Relaxed surfaces of AsGaZn3Ni5 (Cm)

Miller indices refer to the conventional cell with roughly a = 12.5 Å, b = 4.0 Å, c = 5.0 Å, beta = 108.0°. A slab's termination, or an adsorbate's site, needn't be the most stable one. Unless it was free, the lattice is the bulk crystal's, which may come from another functional.

A (31-2) slab (4 As, 4 Ga, 20 Ni and 12 Zn atoms), relaxed in RPBE with the first 20 atoms held:
40
Lattice="7.1481 0 0 2.5663 8.4999 0 0 0 20.5852" pbc="T T F"
Zn 8.343 6.884 5.617
Ga 1.326 1.774 5.709
As 3.712 5.241 5.808
Zn 3.617 0.098 5.874
Ni 3.587 2.854 5.946
Zn 6.161 3.376 5.881
Ni 1.386 4.33 6.018
Ni 6.158 0.845 6.105
Ni 6.035 5.939 6.066
Ni 3.759 7.689 6.105
Zn 4.623 1.748 7.85
Ni 2.501 6.064 7.84
Ga 7.336 5.141 8.004
Ni 7.416 7.701 8.002
Ni 2.265 0.771 8.074
Ni 7.172 2.463 8.145
Zn 2.429 3.364 8.067
Ni 4.945 4.25 8.074
Zn 5.038 6.771 8.141
As 9.705 8.476 8.057
Ni 5.917 0.847 9.939
Zn 3.462 5.058 9.932
Ga 6.143 8.449 10.036
Ni 3.665 2.485 10.096
As 5.929 3.33 10.128
Ni 8.236 4.125 10.096
Zn 1.287 1.615 10.184
Zn 8.407 6.688 10.172
Ni 3.719 7.564 10.165
Ni 5.945 5.814 10.258
Ni 7.089 2.503 12.014
Ni 4.7 4.204 11.998
Ni 2.367 0.61 12.107
Ni 2.551 5.799 12.1
Ni 7.073 7.529 12.095
Zn 9.474 8.447 12.213
Ga 2.382 3.23 12.27
Zn 4.719 1.574 12.431
Zn 7.309 5.011 12.42
As 4.793 6.669 12.383

A (31-2) slab with H added as an adsorbate (4 As, 4 Ga, 1 H, 20 Ni and 12 Zn atoms), relaxed in RPBE with the first 20 atoms held:
41
Lattice="7.1481 0 0 2.5663 8.4999 0 0 0 20.5852" pbc="T T F"
Zn 4.721 1.551 5.624
Zn 7.305 4.985 5.625
As 4.796 6.642 5.702
Ga 2.398 3.207 5.779
Ni 2.369 0.578 5.916
Zn 9.476 8.423 5.866
Ni 7.097 2.477 6.013
Ni 2.537 5.789 5.97
Ni 7.09 7.487 5.955
Ni 4.709 4.196 6.085
Zn 1.299 1.587 7.844
Ni 5.998 5.778 7.84
As 5.965 3.292 7.928
Ni 8.239 4.086 7.911
Zn 8.404 6.679 7.918
Ni 3.771 7.565 7.911
Ni 3.676 2.516 7.983
Ga 6.162 8.456 7.981
Ni 5.91 0.879 8.145
Zn 3.449 5.063 8.135
Ni 7.156 2.53 9.907
As 2.665 8.454 9.943
Ni 2.349 0.818 9.988
Zn 2.399 3.398 9.962
Ga 7.339 5.168 10.019
Zn 5.082 6.786 9.957
Ni 7.468 7.725 10.046
Ni 4.92 4.298 10.051
Zn 4.666 1.772 10.234
Ni 2.573 6.027 10.26
Ni 6.266 0.839 11.886
Ni 3.851 7.698 11.959
Ni 3.52 2.912 12.081
Ni 8.462 4.391 12.085
Ni 6.161 5.926 12.061
Zn 3.686 0.123 12.177
Zn 6.111 3.322 12.163
As 3.774 5.262 12.278
Ga 1.35 1.785 12.353
Zn 8.455 6.959 12.416
H 7.238 5.055 13.011

A (31-2) slab with H added as an adsorbate (4 As, 4 Ga, 1 H, 20 Ni and 12 Zn atoms), relaxed in RPBE with the first 20 atoms held:
41
Lattice="7.1481 0 0 2.5663 8.4999 0 0 0 20.5852" pbc="T T F"
Zn 8.343 6.884 5.617
Ga 1.326 1.774 5.709
As 3.712 5.241 5.808
Zn 3.617 0.098 5.874
Ni 3.587 2.854 5.946
Zn 6.161 3.376 5.881
Ni 1.386 4.33 6.018
Ni 6.158 0.845 6.105
Ni 6.035 5.939 6.066
Ni 3.759 7.689 6.105
Zn 4.623 1.748 7.85
Ni 2.501 6.064 7.84
Ga 7.336 5.141 8.004
Ni 7.416 7.701 8.002
Ni 2.265 0.771 8.074
Ni 7.172 2.463 8.145
Zn 2.429 3.364 8.067
Ni 4.945 4.25 8.074
Zn 5.038 6.771 8.141
As 9.705 8.476 8.057
Ni 5.92 0.812 9.96
Zn 3.405 5.036 9.953
Ni 3.632 2.441 10.101
As 5.869 3.308 10.126
Ni 8.177 4.096 10.105
Zn 8.377 6.648 10.115
Ga 6.153 8.399 10.051
Zn 1.277 1.58 10.191
Ni 3.691 7.528 10.159
Ni 5.896 5.804 10.285
Ni 7.043 2.457 11.994
Ni 4.592 4.196 12
Ni 2.401 0.53 12.094
Ni 2.403 5.821 12.159
Ni 7.152 7.411 12.155
Zn 9.514 8.463 12.205
Ga 2.324 3.19 12.263
Zn 4.7 1.528 12.428
Zn 7.187 4.895 12.417
As 4.742 6.631 12.379
H 8.415 6.716 13.037

A (31-2) slab with H added as an adsorbate (4 As, 4 Ga, 1 H, 20 Ni and 12 Zn atoms), relaxed in RPBE with the first 20 atoms held:
41
Lattice="7.1481 0 0 2.5663 8.4999 0 0 0 20.5852" pbc="T T F"
Zn 4.721 1.551 5.624
Zn 7.305 4.985 5.625
As 4.796 6.642 5.702
Ga 2.398 3.207 5.779
Ni 2.369 0.578 5.916
Zn 9.476 8.423 5.866
Ni 7.097 2.477 6.013
Ni 2.537 5.789 5.97
Ni 7.09 7.487 5.955
Ni 4.709 4.196 6.085
Zn 1.299 1.587 7.844
Ni 5.998 5.778 7.84
As 5.965 3.292 7.928
Ni 8.239 4.086 7.911
Zn 8.404 6.679 7.918
Ni 3.771 7.565 7.911
Ni 3.676 2.516 7.983
Ga 6.162 8.456 7.981
Ni 5.91 0.879 8.145
Zn 3.449 5.063 8.135
Ni 7.191 2.481 9.92
Zn 5.028 6.783 9.94
As 2.622 8.437 9.93
Ni 2.323 0.801 9.994
Zn 2.439 3.387 9.957
Ni 4.938 4.271 10.028
Ni 7.433 7.708 10.025
Ga 7.335 5.148 10.068
Zn 4.695 1.737 10.237
Ni 2.55 6.04 10.254
Ni 6.312 0.849 11.955
Ni 1.436 4.38 12.043
Ni 6.055 5.986 12.005
Ni 3.788 7.761 12.016
Ni 3.645 2.887 12.086
Zn 3.661 0.122 12.165
Zn 6.213 3.404 12.173
Ga 1.422 1.871 12.274
As 3.773 5.253 12.26
Zn 8.332 6.888 12.415
H 9.61 8.259 12.992

A (31-2) slab with H added as an adsorbate (4 As, 4 Ga, 1 H, 20 Ni and 12 Zn atoms), relaxed in RPBE with the first 20 atoms held:
41
Lattice="7.1481 0 0 2.5663 8.4999 0 0 0 20.5852" pbc="T T F"
Zn 4.721 1.551 5.624
Zn 7.305 4.985 5.625
As 4.796 6.642 5.702
Ga 2.398 3.207 5.779
Ni 2.369 0.578 5.916
Zn 9.476 8.423 5.866
Ni 7.097 2.477 6.013
Ni 2.537 5.789 5.97
Ni 7.09 7.487 5.955
Ni 4.709 4.196 6.085
Zn 1.299 1.587 7.844
Ni 5.998 5.778 7.84
As 5.965 3.292 7.928
Ni 8.239 4.086 7.911
Zn 8.404 6.679 7.918
Ni 3.771 7.565 7.911
Ni 3.676 2.516 7.983
Ga 6.162 8.456 7.981
Ni 5.91 0.879 8.145
Zn 3.449 5.063 8.135
Ni 7.17 2.505 9.905
Zn 5.018 6.775 9.936
Ni 2.303 0.789 9.98
Zn 2.456 3.355 9.98
Ni 4.96 4.264 10.041
Ni 7.412 7.696 10.034
As 2.57 8.495 10.036
Zn 4.641 1.735 10.146
Ga 7.37 5.136 10.098
Ni 2.567 6.04 10.245
Ni 6.044 0.939 12.01
Ni 6.047 5.963 11.998
Ni 3.72 7.725 11.978
Ni 1.523 4.282 12.056
Zn 3.581 0.03 12.169
Ni 3.735 2.735 12.166
Zn 6.277 3.447 12.2
Ga 1.348 1.768 12.347
As 3.773 5.203 12.259
Zn 8.367 6.887 12.407
H 4.934 1.827 12.937

A (510) slab (4 As, 4 Ga, 20 Ni and 12 Zn atoms), relaxed in RPBE with the first 20 atoms held:
40
Lattice="5.112 0 0 -1.9871 11.9161 0 0 0 20.5056" pbc="T T F"
Ni 2.333 7.21 9.143
Ni -1.239 9.559 9.085
Zn 4.977 0.085 9.184
Zn 1.237 2.448 9.151
As 3.155 4.863 9.203
Ni 2.393 0.17 9.326
Ni 3.835 2.539 9.303
Ni 0.647 4.909 9.28
Zn -0.179 7.293 9.283
Ga 1.309 9.689 9.304
Ni 2.333 3.691 11.238
Ni 3.873 6.039 11.179
Zn -0.75 10.845 11.246
As 3.155 1.343 11.298
Zn 2.99 8.481 11.278
Ni 0.647 1.389 11.375
Zn -0.179 3.773 11.377
Ga 1.309 6.169 11.398
Ni 0.406 8.566 11.421
Ni 1.848 10.935 11.398
Ga 3.263 1.247 7.034
Zn -0.18 3.66 6.96
Zn 1.338 5.97 6.974
As 3.1 8.392 6.982
Zn -0.321 10.876 7.032
Ni 0.672 1.239 7.146
Ni 2.203 10.713 7.229
Ni 2.362 3.613 7.33
Ni 3.964 6.111 7.342
Ni 0.604 8.476 7.26
Ni 2.281 0.168 13.213
Ni 3.911 2.526 13.223
Ni 2.011 7.453 13.325
Ni -1.372 9.69 13.345
Ni 0.529 4.954 13.352
Zn 3.062 4.972 13.5
Zn -0.58 7.236 13.499
As 1.186 9.757 13.528
Zn 4.906 0.202 13.581
Ga 1.378 2.601 13.625

A (510) slab (4 As, 4 Ga, 20 Ni and 12 Zn atoms), relaxed in RPBE with the first 20 atoms held:
40
Lattice="5.112 0 0 -1.9871 11.9161 0 0 0 20.5056" pbc="T T F"
Zn -0.18 3.66 5.71
Zn 1.338 5.97 5.724
As 3.1 8.392 5.732
Ga 3.263 1.247 5.784
Zn -0.321 10.876 5.782
Ni 0.672 1.239 5.896
Ni 0.604 8.476 6.01
Ni 2.203 10.713 5.979
Ni 2.362 3.613 6.08
Ni 3.964 6.111 6.092
Ni -1.239 9.559 7.835
Zn 4.977 0.085 7.934
Zn 1.237 2.448 7.901
Ni 2.333 7.21 7.893
Ni 0.647 4.909 8.03
As 3.155 4.863 7.953
Zn -0.179 7.293 8.033
Ni 2.393 0.17 8.076
Ni 3.835 2.539 8.053
Ga 1.309 9.689 8.054
Ni 2.299 3.756 9.936
Zn -0.212 3.733 10.048
Ni 3.854 6.06 9.951
Zn 3.02 8.5 9.976
Zn -0.741 10.833 9.968
Ni 0.533 1.339 10.072
As 3.079 1.364 10.064
Ga 1.303 6.201 10.11
Ni 1.845 10.919 10.149
Ni 0.429 8.605 10.178
Ni 3.872 2.564 11.95
Ni 2.23 0.166 11.95
Ni 0.477 4.941 12.02
Ni 2.03 7.485 12.032
Ni -1.4 9.708 12.076
Zn 3.017 4.994 12.227
Zn -0.571 7.252 12.229
Zn 4.858 0.219 12.316
Ga 1.333 2.607 12.34
As 1.167 9.769 12.293

A (510) slab (4 As, 4 Ga, 20 Ni and 12 Zn atoms), relaxed in RPBE with the first 20 atoms held:
40
Lattice="5.112 0 0 -1.9871 11.9161 0 0 0 20.5056" pbc="T T F"
Ga 1.378 2.601 5.631
Zn 4.906 0.202 5.674
As 1.186 9.757 5.728
Zn 3.062 4.972 5.756
Zn -0.58 7.236 5.757
Ni 0.529 4.954 5.904
Ni 2.011 7.453 5.931
Ni -1.372 9.69 5.91
Ni 2.281 0.168 6.043
Ni 3.911 2.526 6.033
Ni 0.406 8.566 7.835
Ni 0.647 1.389 7.881
Zn -0.179 3.773 7.878
Ga 1.309 6.169 7.857
Ni 1.848 10.935 7.857
As 3.155 1.343 7.958
Ni 2.333 3.691 8.018
Zn 2.99 8.481 7.977
Zn -0.75 10.845 8.01
Ni 3.873 6.039 8.076
Ni 2.404 0.132 9.944
Ni 3.869 2.475 9.935
Zn -0.167 7.336 9.915
Ga 1.296 9.666 9.926
Zn 4.975 0.08 10.013
Zn 1.257 2.47 10.007
Ni 0.665 4.944 9.955
As 3.184 4.847 10.102
Ni 2.366 7.249 10.092
Ni -1.247 9.565 10.189
Ni 2.352 3.545 11.897
Ni 4.028 6.169 11.884
Ni 0.701 1.252 12.032
Ni 0.616 8.465 11.988
Ni 2.201 10.713 11.993
Ga 3.292 1.225 12.207
Zn -0.322 10.875 12.223
Zn -0.17 3.659 12.254
Zn 1.388 5.964 12.254
As 3.105 8.398 12.286

A (510) slab with H added as an adsorbate (4 As, 4 Ga, 1 H, 20 Ni and 12 Zn atoms), relaxed in RPBE with the first 20 atoms held:
41
Lattice="5.112 0 0 -1.9871 11.9161 0 0 0 20.5056" pbc="T T F"
Ga 1.378 2.601 5.631
Zn 4.906 0.202 5.674
As 1.186 9.757 5.728
Zn 3.062 4.972 5.756
Zn -0.58 7.236 5.757
Ni 0.529 4.954 5.904
Ni 2.011 7.453 5.931
Ni -1.372 9.69 5.91
Ni 2.281 0.168 6.043
Ni 3.911 2.526 6.033
Ni 0.406 8.566 7.835
Ni 0.647 1.389 7.881
Zn -0.179 3.773 7.878
Ga 1.309 6.169 7.857
Ni 1.848 10.935 7.857
As 3.155 1.343 7.958
Ni 2.333 3.691 8.018
Zn 2.99 8.481 7.977
Zn -0.75 10.845 8.01
Ni 3.873 6.039 8.076
Ni 2.398 0.135 9.938
Ni 0.648 4.958 9.946
Zn -0.202 7.356 9.931
Ga 1.284 9.687 9.93
Zn 4.96 0.091 9.971
Ni 3.839 2.483 9.967
Zn 1.22 2.464 10.055
As 3.16 4.869 10.088
Ni 2.324 7.272 10.084
Ni -1.289 9.586 10.193
Ni 2.268 3.671 11.907
Ni 3.942 6.197 11.893
Ni 0.588 8.545 11.986
Ni 2.142 10.862 12.034
Ni 0.444 1.246 12.089
Ga 3.04 1.342 12.154
Zn -0.365 10.91 12.203
Zn -0.251 3.724 12.266
Zn 1.301 6.041 12.253
As 3.06 8.448 12.271
H -1.936 11.827 12.998

A (510) slab with H added as an adsorbate (4 As, 4 Ga, 1 H, 20 Ni and 12 Zn atoms), relaxed in RPBE with the first 20 atoms held:
41
Lattice="5.112 0 0 -1.9871 11.9161 0 0 0 20.5056" pbc="T T F"
Zn -0.18 3.66 5.71
Zn 1.338 5.97 5.724
As 3.1 8.392 5.732
Ga 3.263 1.247 5.784
Zn -0.321 10.876 5.782
Ni 0.672 1.239 5.896
Ni 0.604 8.476 6.01
Ni 2.203 10.713 5.979
Ni 2.362 3.613 6.08
Ni 3.964 6.111 6.092
Ni -1.239 9.559 7.835
Zn 4.977 0.085 7.934
Zn 1.237 2.448 7.901
Ni 2.333 7.21 7.893
Ni 0.647 4.909 8.03
As 3.155 4.863 7.953
Zn -0.179 7.293 8.033
Ni 2.393 0.17 8.076
Ni 3.835 2.539 8.053
Ga 1.309 9.689 8.054
Ni 3.849 6.052 9.944
As 3.132 1.357 10.011
Ni 2.291 3.724 9.958
Zn 3.009 8.507 9.985
Zn -0.736 10.849 9.998
Ni 0.592 1.353 10.09
Zn -0.238 3.728 10.079
Ga 1.297 6.209 10.097
Ni 0.416 8.613 10.171
Ni 1.829 10.933 10.167
Ni 2.28 0.316 12.018
Ni 3.771 2.531 12.023
Ni 0.437 5 12.025
Ni 1.997 7.473 12.033
Ni -1.394 9.712 12.089
Zn 2.982 5.018 12.229
Zn -0.605 7.278 12.227
Zn 4.922 0.196 12.315
Ga 1.23 2.693 12.289
As 1.164 9.761 12.272
H 3.382 1.198 12.989

A (510) slab with H added as an adsorbate (4 As, 4 Ga, 1 H, 20 Ni and 12 Zn atoms), relaxed in RPBE with the first 20 atoms held:
41
Lattice="5.112 0 0 -1.9871 11.9161 0 0 0 20.5056" pbc="T T F"
Zn -0.18 3.66 5.71
Zn 1.338 5.97 5.724
As 3.1 8.392 5.732
Ga 3.263 1.247 5.784
Zn -0.321 10.876 5.782
Ni 0.672 1.239 5.896
Ni 0.604 8.476 6.01
Ni 2.203 10.713 5.979
Ni 2.362 3.613 6.08
Ni 3.964 6.111 6.092
Ni -1.239 9.559 7.835
Zn 4.977 0.085 7.934
Zn 1.237 2.448 7.901
Ni 2.333 7.21 7.893
Ni 0.647 4.909 8.03
As 3.155 4.863 7.953
Zn -0.179 7.293 8.033
Ni 2.393 0.17 8.076
Ni 3.835 2.539 8.053
Ga 1.309 9.689 8.054
Ni 2.325 3.757 9.949
Ni 3.889 6.04 9.942
Zn 3.015 8.47 10.004
Zn -0.737 10.815 9.973
Ni 0.54 1.327 10.068
As 3.095 1.347 10.061
Zn -0.175 3.736 10.094
Ga 1.333 6.207 10.062
Ni 1.849 10.902 10.146
Ni 0.443 8.584 10.176
Ni 2.252 0.143 11.951
Ni 3.899 2.512 11.953
Ni 0.604 5.014 12.063
Ni 1.965 7.392 12.111
Ni -1.419 9.691 12.082
Zn 3.143 4.921 12.197
Zn -0.614 7.268 12.197
Zn 4.883 0.201 12.327
Ga 1.356 2.583 12.332
As 1.171 9.737 12.28
H 1.517 6.036 13.01
